Relaxed point defects in BeSnAsP (Cc)

Each is one defect in a periodic cell, named by the atoms that it adds and removes. Nearby atoms may have rearranged, and its site needn't be the most stable one. Unless it was free, the lattice is the bulk crystal's, which may come from another functional.

Be in place of one P atom (As12Be13P11Sn12, charge -1), loosely relaxed in r2SCAN:
48
Lattice="-3.8721 -7.7935 5.5333 3.8721 -7.7935 -5.5333 7.8281 -3.8967 5.5293" pbc="T T T"
Be 1.96 -8.686 -2.786
Sn 5.904 -8.747 -2.741
Sn 2.116 -4.886 -2.697
P 4.139 -12.483 -1.393
As 3.729 -8.912 -1.358
Be 3.931 -10.757 -0.048
Sn 0.083 -10.664 0.03
Sn 7.904 -10.684 0.004
Be 0.01 -6.883 -0.015
Sn 3.99 -6.622 -0.022
Sn 0.094 -2.926 -0.021
P 2.266 -10.872 1.311
P 6.099 -14.808 1.376
As 1.775 -14.358 1.39
P 9.984 -10.889 1.381
As 5.7 -10.523 1.373
P 6.08 -7.053 1.399
As 1.782 -6.652 1.4
P 2.187 -3.11 1.415
Be 2.044 -12.468 2.681
Be 5.878 -16.475 2.768
Sn 5.981 -12.7 2.789
Sn 2.074 -8.824 2.758
Be 5.865 -8.716 2.767
Sn 5.955 -4.971 2.785
Sn -1.843 -4.908 2.76
Be 1.95 -4.849 2.752
Be 0.349 -12.644 3.926
P 4.163 -16.371 4.138
As 3.726 -12.865 4.096
P 8.099 -12.472 4.146
As -0.14 -9.063 4.133
As 7.648 -8.992 4.116
As 3.743 -5.082 4.149
As 7.661 -16.749 4.155
P 4.161 -8.593 4.159
Be 7.809 -18.576 5.53
Be 3.9 -14.675 5.506
Sn 4.039 -10.714 5.517
Be 3.932 -6.899 5.521
Sn 0.099 -6.812 5.531
Be 0.051 -10.5 5.784
As 5.664 -14.434 6.881
P 6.132 -10.926 6.924
As 5.735 -6.615 6.906
As 1.873 -10.541 6.966
Be 5.858 -12.653 8.259
P 4.187 -12.482 9.694

Be in place of one P atom (As12Be13P11Sn12, charge -3), loosely relaxed in r2SCAN:
48
Lattice="-3.8721 -7.7935 5.5333 3.8721 -7.7935 -5.5333 7.8281 -3.8967 5.5293" pbc="T T T"
Be 1.964 -8.693 -2.772
Sn 5.838 -8.768 -2.743
Sn 2.283 -4.864 -2.609
P 4.155 -12.518 -1.377
As 3.691 -8.98 -1.315
Sn 4.011 -6.589 -0.139
Be 3.902 -10.807 -0.04
Sn 0.075 -10.662 0.043
Sn 7.897 -10.674 0.037
Be 0.017 -6.865 -0.01
Sn 0.12 -2.951 -0.01
P 2.233 -10.916 1.344
P 6.1 -14.794 1.396
As 1.783 -14.353 1.393
P 9.986 -10.875 1.406
As 5.672 -10.534 1.396
P 6.055 -7.042 1.413
As 1.817 -6.612 1.358
P 2.218 -3.09 1.406
Be 1.941 -12.527 2.677
Sn 2.044 -8.796 2.724
Be 1.951 -4.815 2.74
Be 5.859 -16.466 2.784
Be 5.854 -8.705 2.782
Sn -1.832 -4.916 2.766
Sn 5.954 -4.935 2.772
Sn 5.924 -12.704 2.852
As 3.617 -12.85 4.126
Be 0.392 -12.432 4.147
As 7.683 -8.989 4.089
As 7.659 -16.745 4.162
P 4.12 -16.362 4.158
P 8.094 -12.465 4.155
As -0.12 -9.058 4.167
P 4.139 -8.591 4.155
As 3.745 -5.065 4.153
Be 7.81 -18.585 5.545
Be 3.877 -14.673 5.532
Sn 0.102 -6.851 5.526
Be 3.925 -6.903 5.53
Be 0.047 -10.826 5.608
Sn 3.982 -10.699 5.553
As 5.675 -14.439 6.905
P 6.123 -10.928 6.92
As 5.734 -6.622 6.909
As 1.801 -10.493 6.976
Be 5.889 -12.638 8.291
P 4.192 -12.49 9.701

Be in place of one P atom (As12Be13P11Sn12, charge +2, atomic moments summing to 0.6 μB), relaxed in r2SCAN:
48
Lattice="-3.8721 -7.7935 5.5333 3.8721 -7.7935 -5.5333 7.8281 -3.8967 5.5293" pbc="T T T"
Sn 5.856 -8.76 -2.759
Sn 2.091 -4.978 -2.667
P 4.089 -12.435 -1.427
As 3.67 -8.862 -1.39
Sn 3.785 -6.438 -0.334
Be 3.869 -10.738 -0.059
Sn 7.857 -10.653 0.014
Sn 0.053 -2.925 -0.009
P 6.034 -14.862 1.337
As 1.75 -14.423 1.307
P 2.157 -10.841 1.285
P 6.037 -6.974 1.344
As 1.738 -6.573 1.308
P 9.956 -10.919 1.362
As 5.624 -10.514 1.36
P 2.144 -3.09 1.403
Be 2.303 -12.605 2.408
Sn 6.005 -12.731 2.677
Be 9.721 -12.607 2.711
Sn 2.062 -8.756 2.685
Be 5.821 -8.712 2.731
Sn -1.887 -4.895 2.733
Be 1.908 -4.809 2.72
Be 5.811 -16.493 2.767
Sn 5.938 -4.992 2.955
As 7.607 -16.797 4.1
P 4.105 -16.373 4.117
As 3.709 -12.81 4.107
P 8.025 -12.49 4.135
As -0.15 -8.996 4.051
As 7.609 -8.976 4.097
P 4.129 -8.507 4.101
As 3.666 -5.048 4.16
Be 7.757 -18.583 5.495
Be 3.915 -14.704 5.519
Sn 7.835 -14.605 5.49
Be 7.771 -10.775 5.486
Sn 4.104 -10.601 5.461
Be 3.889 -6.864 5.512
Sn 0.086 -6.783 5.455
Be 2.016 -12.933 5.739
Be -0.057 -10.467 5.714
As 1.858 -10.75 6.802
As 5.689 -14.473 6.944
P 6.121 -10.921 6.908
As 5.68 -6.614 6.886
Be 5.84 -12.632 8.237
P 4.216 -12.49 9.704

Be in place of one P atom (As12Be13P11Sn12, charge -2, atomic moments summing to 0.5 μB), relaxed in r2SCAN:
48
Lattice="-3.8721 -7.7935 5.5333 3.8721 -7.7935 -5.5333 7.8281 -3.8967 5.5293" pbc="T T T"
Be 1.965 -8.686 -2.776
Sn 5.881 -8.769 -2.735
Sn 2.221 -4.865 -2.646
P 4.134 -12.482 -1.382
As 3.721 -8.9 -1.33
Sn 4.009 -6.557 -0.071
Be 3.912 -10.76 -0.043
Sn 0.087 -10.662 0.027
Sn 7.903 -10.68 0.035
Be 0.013 -6.882 -0.008
Sn 0.098 -2.941 -0.01
P 2.242 -10.894 1.337
P 6.081 -14.806 1.393
As 1.786 -14.378 1.381
P 9.997 -10.876 1.402
As 5.683 -10.539 1.394
P 6.058 -7.051 1.419
As 1.794 -6.638 1.39
P 2.18 -3.106 1.427
Be 1.97 -12.526 2.677
Be 5.855 -16.485 2.781
Sn 5.938 -12.714 2.831
Sn 2.06 -8.817 2.754
Be 5.856 -8.724 2.785
Sn 5.963 -4.953 2.79
Sn -1.844 -4.912 2.766
Be 1.94 -4.833 2.757
As 3.643 -12.864 4.109
P 8.097 -12.47 4.145
Be 0.37 -12.415 4.117
As -0.131 -9.075 4.148
As 7.676 -8.995 4.107
As 7.657 -16.752 4.158
P 4.137 -16.369 4.16
P 4.15 -8.598 4.171
As 3.745 -5.072 4.159
Be 7.812 -18.588 5.534
Be 3.867 -14.673 5.528
Sn 3.994 -10.717 5.538
Be 3.918 -6.899 5.537
Sn 0.099 -6.833 5.515
Be 0.028 -10.746 5.648
As 5.671 -14.439 6.883
P 6.123 -10.931 6.918
As 5.726 -6.614 6.914
As 1.825 -10.528 6.974
Be 5.885 -12.651 8.273
P 4.201 -12.494 9.7

Be in place of one As atom (As11Be13P12Sn12, charge +1), loosely relaxed in r2SCAN:
48
Lattice="-3.8721 -7.7935 5.5333 3.8721 -7.7935 -5.5333 7.8281 -3.8967 5.5293" pbc="T T T"
Be 1.94 -8.737 -2.762
Sn 5.842 -8.718 -2.762
Sn 2.023 -4.882 -2.783
P 4.197 -12.449 -1.429
As 3.7 -9.009 -1.343
Be 3.936 -10.819 -0.012
Sn 0.075 -10.69 0.013
Sn 7.886 -10.692 -0.025
Sn 3.999 -6.819 0.016
Sn 0.1 -2.919 0.023
P 6.105 -14.816 1.349
P 2.207 -10.96 1.36
P 10.017 -10.918 1.411
As 5.705 -10.523 1.38
P 6.116 -7.025 1.377
As 1.797 -6.601 1.363
P 2.209 -3.071 1.399
Be 2.124 -14.498 1.46
Be 5.839 -16.493 2.724
Sn 5.983 -12.718 2.735
Be 5.877 -8.713 2.746
Sn 5.957 -4.916 2.74
Be 1.997 -4.784 2.736
Sn 2.06 -8.788 2.774
Be -1.912 -8.698 2.752
Sn -1.788 -4.904 2.754
Be 1.98 -12.254 3.026
As 7.699 -16.76 4.136
P 4.148 -16.386 4.126
As 3.779 -12.897 4.139
P 8.063 -12.496 4.146
As 7.665 -8.983 4.136
P 4.177 -8.594 4.129
As 3.776 -5.088 4.134
P 0.226 -12.474 4.179
As -0.133 -8.948 4.151
Be 7.516 -18.618 5.312
Be 3.926 -14.721 5.512
Be 7.838 -10.798 5.506
Be 0.014 -10.739 5.548
Sn 4.042 -10.674 5.542
Be 3.937 -6.905 5.509
Sn 0.101 -6.703 5.52
As 5.705 -14.4 6.9
P 6.149 -10.916 6.913
As 1.832 -10.518 6.901
As 5.715 -6.628 6.9
P 4.207 -12.508 9.679

Be in place of one As atom (As11Be13P12Sn12, charge +3), loosely relaxed in r2SCAN:
48
Lattice="-3.8721 -7.7935 5.5333 3.8721 -7.7935 -5.5333 7.8281 -3.8967 5.5293" pbc="T T T"
Sn 6.187 -8.548 -3.082
Be 1.931 -8.635 -2.71
Sn 2.118 -4.77 -2.716
As 3.941 -8.88 -1.631
P 4.171 -12.555 -1.244
Be 3.98 -10.756 -0.062
Sn 7.788 -10.613 -0.117
Be 0.059 -6.895 0.025
Sn 4.081 -6.793 -0.038
Sn 0.244 -3.116 0.026
Sn 0.119 -10.632 0.073
Be 10.99 -12.57 0.98
P 2.291 -10.832 1.336
As 1.874 -6.569 1.343
P 6.163 -14.787 1.419
P 9.902 -10.778 1.378
As 5.698 -10.461 1.379
P 6.167 -6.99 1.383
P 2.316 -3.116 1.431
Sn 6.02 -12.657 2.744
Be 5.889 -8.66 2.738
Be 5.932 -16.463 2.763
Sn 2.125 -8.717 2.791
Be -1.845 -8.642 2.83
Sn 5.958 -4.893 2.762
Be 2.008 -4.824 2.827
Sn -1.737 -4.907 2.865
Be 2.117 -12.197 2.955
As 7.716 -16.673 4.148
P 4.233 -16.293 4.114
P 0.368 -12.464 4.139
As 7.695 -9.058 4.078
As 3.848 -12.818 4.167
P 8.098 -12.464 4.175
As -0.071 -8.984 4.184
P 4.228 -8.55 4.167
As 3.795 -5.071 4.165
Be 7.482 -18.493 5.305
Be 3.966 -14.648 5.518
Be 0.114 -10.81 5.541
Be 3.945 -6.869 5.506
Sn 4.091 -10.631 5.574
Sn 0.072 -6.909 5.746
As 5.722 -14.322 6.941
As 1.894 -10.486 6.941
As 5.781 -6.626 6.895
P 6.188 -10.866 6.966
P 4.186 -12.519 9.855

Be in place of one As atom (As11Be13P12Sn12, charge +5), loosely relaxed in r2SCAN:
48
Lattice="-3.8721 -7.7935 5.5333 3.8721 -7.7935 -5.5333 7.8281 -3.8967 5.5293" pbc="T T T"
Be 3.282 -8.687 -4.1
Sn 6.109 -9.09 -2.673
Sn 2.071 -4.752 -2.702
As 3.797 -8.861 -1.567
P 4.201 -12.445 -1.392
Be 3.974 -10.779 -0.04
Sn 7.854 -10.669 -0.04
Be 0.022 -6.855 0.029
Sn 4.102 -6.714 -0.027
Sn 0.161 -3.03 -0.035
Sn 0.07 -10.644 0.075
P 2.254 -10.834 1.313
As 1.867 -6.567 1.308
P 2.309 -3.199 1.299
P 9.938 -10.789 1.439
As 5.702 -10.439 1.359
P 6.166 -6.984 1.382
P 6.24 -14.757 1.454
Be 5.934 -16.488 2.739
Sn 2.167 -8.726 2.731
Be 5.879 -8.646 2.734
Sn 6.011 -4.876 2.75
Sn 5.957 -12.611 2.756
Be 9.57 -12.53 2.844
Be -1.877 -8.611 2.798
Sn -1.797 -4.917 2.835
Be 2.058 -4.828 2.757
Be 2.083 -12.175 2.949
As 3.798 -12.841 4.142
P 0.337 -12.429 4.114
As 7.657 -9.035 4.091
As 3.829 -5.049 4.124
As 7.689 -16.701 4.182
P 4.267 -16.299 4.15
P 7.999 -12.449 4.224
As -0.094 -8.967 4.151
P 4.231 -8.541 4.158
Be 7.483 -18.56 5.329
Sn 0.558 -6.802 5.337
Be 3.94 -14.63 5.528
Be 0.176 -10.775 5.516
Sn 4.087 -10.644 5.537
Be 3.995 -6.837 5.476
As 5.7 -14.318 6.945
P 6.168 -10.858 6.945
As 1.906 -10.477 6.924
As 5.758 -6.595 6.93
P 4.246 -12.499 9.802

Be in place of one As atom (As11Be13P12Sn12, charge -1), loosely relaxed in r2SCAN:
48
Lattice="-3.8721 -7.7935 5.5333 3.8721 -7.7935 -5.5333 7.8281 -3.8967 5.5293" pbc="T T T"
Be 1.956 -8.704 -2.773
Sn 5.95 -8.663 -2.828
Sn 2.016 -4.915 -2.789
P 4.189 -12.495 -1.396
As 3.754 -9.018 -1.399
Be 3.917 -10.816 -0.04
Sn 0.07 -10.694 -0.021
Sn 7.898 -10.691 0.01
Sn 4.001 -6.848 -0.011
Sn 0.142 -2.858 0.029
Be 1.76 -14.706 1.115
P 6.119 -14.804 1.344
P 2.194 -10.944 1.349
P 10.018 -10.909 1.375
As 5.677 -10.521 1.372
P 6.104 -7.019 1.379
As 1.805 -6.613 1.368
P 2.233 -3.096 1.418
Be 5.86 -16.47 2.729
Sn 5.979 -12.716 2.733
Be 5.866 -8.713 2.742
Sn 2.045 -8.804 2.773
Be -1.923 -8.689 2.789
Sn -1.811 -4.891 2.795
Sn 6.004 -4.912 2.789
Be 1.992 -4.803 2.753
Be 1.956 -12.341 2.938
As 7.633 -16.752 4.101
As 3.766 -12.9 4.13
P 8.067 -12.466 4.146
As 7.663 -8.938 4.149
P 4.169 -8.598 4.135
As 3.784 -5.082 4.143
P 4.169 -16.407 4.155
P 0.228 -12.494 4.167
As -0.126 -8.951 4.171
Be 7.799 -18.48 5.534
Be 3.933 -14.726 5.52
Be 0.02 -10.776 5.537
Be 7.833 -10.772 5.515
Sn 4.032 -10.689 5.539
Be 3.944 -6.899 5.515
Sn 0.026 -6.738 5.641
As 5.71 -14.396 6.92
P 6.142 -10.903 6.927
As 1.826 -10.527 6.909
As 5.739 -6.622 6.9
P 4.227 -12.403 9.744

Be in place of one As atom (As11Be13P12Sn12, charge +2, atomic moments summing to 0.6 μB), loosely relaxed in r2SCAN:
48
Lattice="-3.8721 -7.7935 5.5333 3.8721 -7.7935 -5.5333 7.8281 -3.8967 5.5293" pbc="T T T"
Be 3.255 -8.656 -4.524
Sn 5.994 -8.525 -3.095
Be 1.948 -8.644 -2.689
Sn 2.13 -4.787 -2.728
As 3.856 -8.941 -1.489
P 4.218 -12.505 -1.299
Be 3.958 -10.763 -0.051
Sn 7.797 -10.605 -0.134
Be 0.066 -6.901 0.023
Sn 4.061 -6.804 -0.009
Sn 0.282 -3.12 0.022
Sn 0.125 -10.644 0.067
P 6.167 -14.783 1.378
P 2.275 -10.861 1.365
P 9.926 -10.788 1.366
As 5.704 -10.47 1.375
P 6.17 -6.994 1.38
As 1.862 -6.585 1.37
P 2.333 -3.114 1.445
Be 5.905 -16.443 2.738
Sn 6.023 -12.678 2.729
Be 5.898 -8.668 2.733
Be -1.818 -8.652 2.833
Sn 2.105 -8.739 2.814
Sn 5.983 -4.894 2.761
Be 2.016 -4.812 2.796
Sn -1.716 -4.885 2.858
Be 2.093 -12.24 2.965
As 7.712 -16.675 4.126
P 4.16 -16.292 4.057
As 7.708 -9.061 4.073
As 3.809 -5.07 4.15
As 3.852 -12.825 4.161
P 0.355 -12.47 4.164
P 8.089 -12.469 4.17
As -0.067 -8.944 4.222
P 4.238 -8.552 4.16
Be 7.544 -18.488 5.321
Be 3.964 -14.666 5.5
Be 0.108 -10.785 5.545
Be 3.965 -6.863 5.507
Sn 4.101 -10.637 5.57
Sn 0.011 -6.802 5.759
As 5.727 -14.333 6.934
As 1.9 -10.487 6.936
As 5.817 -6.606 6.875
P 6.196 -10.864 6.969
P 4.202 -12.52 9.847

Be in place of one As atom (As11Be13P12Sn12, charge -2, atomic moments summing to 0.5 μB), loosely relaxed in r2SCAN:
48
Lattice="-3.8721 -7.7935 5.5333 3.8721 -7.7935 -5.5333 7.8281 -3.8967 5.5293" pbc="T T T"
Sn 5.931 -8.62 -2.883
Be 1.95 -8.712 -2.767
Sn 2.032 -4.922 -2.78
P 4.178 -12.514 -1.379
As 3.749 -9.024 -1.401
Be 0.033 -14.6 0.038
Be 3.89 -10.82 -0.035
Sn 0.087 -10.696 -0.004
Sn 7.907 -10.703 0.022
Sn 3.984 -6.838 -0.031
Sn 0.145 -2.86 0.041
P 6.106 -14.825 1.335
Be 1.771 -14.443 1.362
P 2.187 -10.949 1.38
P 10.038 -10.921 1.382
As 5.671 -10.536 1.371
P 6.091 -7.031 1.366
As 1.798 -6.624 1.375
P 2.23 -3.093 1.433
Be 5.862 -16.484 2.735
Sn 5.948 -12.742 2.73
Be 5.852 -8.721 2.738
Be 1.886 -12.586 2.75
Sn 2.028 -8.823 2.77
Be -1.923 -8.703 2.785
Sn -1.812 -4.902 2.802
Sn 6.004 -4.922 2.781
Be 1.978 -4.806 2.753
As 7.638 -16.764 4.117
P 4.155 -16.432 4.145
As 3.719 -12.915 4.093
P 8.045 -12.474 4.141
As 7.655 -8.941 4.144
P 4.158 -8.615 4.136
As 3.781 -5.096 4.142
P 0.246 -12.484 4.163
As -0.133 -8.948 4.182
Be 3.925 -14.735 5.494
Be 0.007 -10.792 5.531
Be 7.825 -10.778 5.516
Sn 4.024 -10.733 5.521
Be 3.937 -6.92 5.515
Sn -0.06 -6.755 5.691
As 5.703 -14.408 6.909
P 6.133 -10.91 6.926
As 1.826 -10.537 6.906
As 5.73 -6.633 6.901
P 4.222 -12.414 9.74

Be in place of one Sn atom (As12Be13P12Sn11, charge -2), relaxed in r2SCAN:
48
Lattice="-3.8721 -7.7935 5.5333 3.8721 -7.7935 -5.5333 7.8281 -3.8967 5.5293" pbc="T T T"
Sn 5.935 -8.811 -2.757
Be 2.062 -4.93 -2.777
P 4.139 -12.479 -1.382
As 3.73 -8.956 -1.376
Sn 3.99 -6.702 -0.068
Sn 0.125 -2.977 -0.085
Be 3.9 -10.783 -0.008
Sn 0.013 -10.692 0.083
Sn 7.989 -10.657 0.091
P 6.113 -14.799 1.39
As 1.794 -14.411 1.391
P 2.197 -10.913 1.386
As 5.707 -10.51 1.369
P 6.087 -7.002 1.371
As 1.802 -6.61 1.361
P 2.207 -3.111 1.373
P 10.022 -10.706 1.548
Be 9.78 -12.535 2.728
Be 5.862 -16.507 2.755
Sn 5.961 -12.685 2.78
Be 1.892 -12.585 2.792
Sn 2.084 -8.792 2.754
Be 5.943 -8.707 2.776
Sn -1.845 -4.902 2.759
Sn 5.977 -4.907 2.767
Be 1.979 -4.799 2.754
P 0.047 -12.479 3.99
As 7.89 -8.981 3.959
As -0.135 -8.971 4.129
P 4.195 -8.573 4.147
As 7.661 -16.765 4.159
P 4.17 -16.372 4.168
As 3.746 -12.875 4.159
P 8.071 -12.503 4.159
As 3.781 -5.032 4.171
Be 0.013 -10.848 5.449
Be 7.839 -10.732 5.444
Sn 4.034 -10.682 5.533
Be 3.953 -6.879 5.522
Sn 0.124 -6.798 5.541
Be 7.773 -18.582 5.58
Be 3.993 -14.681 5.587
P 6.149 -10.917 6.899
As 1.805 -10.528 6.883
As 5.771 -6.603 6.888
As 5.725 -14.634 7.091
Be 5.875 -12.664 8.248
P 4.197 -12.47 9.704

Be in place of one Sn atom (As12Be13P12Sn11, charge -1, atomic moments summing to 0.6 μB), loosely relaxed in r2SCAN:
48
Lattice="-3.8721 -7.7935 5.5333 3.8721 -7.7935 -5.5333 7.8281 -3.8967 5.5293" pbc="T T T"
Sn 5.937 -8.809 -2.762
Be 1.958 -8.632 -2.782
Be 2.076 -4.968 -2.723
P 4.142 -12.481 -1.386
As 3.732 -8.957 -1.386
Sn 3.987 -6.708 -0.068
Sn 0.13 -2.969 -0.058
Be 3.895 -10.785 -0.009
Sn 0.02 -10.697 0.081
Sn 7.969 -10.657 0.079
P 6.117 -14.8 1.389
As 1.803 -14.412 1.382
P 2.195 -10.913 1.377
As 5.698 -10.505 1.369
P 6.081 -7.002 1.373
As 1.806 -6.606 1.358
P 2.214 -3.114 1.374
P 10.023 -10.699 1.517
Be 5.854 -16.505 2.751
Sn 5.949 -12.685 2.767
Be 1.893 -12.582 2.795
Sn 2.088 -8.793 2.752
Be 5.931 -8.708 2.776
Sn -1.837 -4.9 2.764
Sn 5.971 -4.901 2.763
Be 1.978 -4.8 2.761
As 7.895 -8.96 3.939
P 0.054 -12.481 3.985
As 7.659 -16.769 4.139
P 8.063 -12.491 4.143
As -0.12 -8.974 4.128
P 4.167 -16.373 4.163
As 3.745 -12.879 4.161
P 4.197 -8.574 4.15
As 3.78 -5.034 4.169
Be 0.014 -10.855 5.463
Sn 4.028 -10.684 5.532
Be 7.851 -10.748 5.477
Be 3.945 -6.877 5.521
Sn 0.133 -6.797 5.541
Be 7.784 -18.575 5.589
Be 3.97 -14.689 5.581
P 6.153 -10.924 6.891
As 1.804 -10.525 6.883
As 5.765 -6.597 6.882
As 5.706 -14.629 7.074
Be 5.89 -12.65 8.292
P 4.2 -12.472 9.697

Sn in place of one Be atom (As12Be11P12Sn13, charge +2), loosely relaxed in r2SCAN:
48
Lattice="-3.8721 -7.7935 5.5333 3.8721 -7.7935 -5.5333 7.8281 -3.8967 5.5293" pbc="T T T"
Sn 5.941 -8.882 -2.707
Be 1.923 -8.769 -2.72
Sn 2.007 -4.819 -2.69
P 4.16 -12.46 -1.38
As 3.72 -8.981 -1.378
Sn 0.036 -14.653 -0.002
Be 3.887 -10.79 -0.005
Sn 7.808 -10.692 -0.01
Sn 0.105 -10.609 0.047
Be 0.012 -6.886 -0.018
Sn 3.983 -6.8 0.001
Sn 0.102 -2.964 0.034
P 6.131 -14.801 1.383
P 2.206 -10.9 1.392
As 5.648 -10.517 1.396
P 6.089 -7.035 1.365
As 1.788 -6.616 1.374
P 2.226 -3.129 1.38
As 2.046 -14.398 1.553
P 9.799 -10.898 1.55
Be 5.781 -16.498 2.695
Be -1.852 -8.703 2.689
Be 5.844 -8.701 2.748
Sn -1.744 -4.887 2.704
Sn 5.889 -4.925 2.699
Be 1.974 -4.815 2.745
Sn 5.952 -12.7 2.774
Be 1.973 -12.513 2.82
Sn 2.079 -8.789 2.763
As 7.671 -16.543 3.964
As -0.131 -8.985 4.13
As 7.622 -8.988 4.148
P 4.173 -16.383 4.172
As 3.763 -12.859 4.167
P 0.263 -12.479 4.166
P 8.055 -12.462 4.155
P 4.17 -8.578 4.151
As 3.751 -5.091 4.151
Be 3.905 -14.684 5.514
Be 0.039 -10.786 5.516
Sn 4.037 -10.673 5.536
Be 3.945 -6.905 5.516
Sn 0.222 -6.801 5.472
As 5.703 -14.407 6.887
P 6.149 -10.9 6.898
As 1.823 -10.512 6.892
As 5.728 -6.596 6.891
P 4.215 -12.678 9.513
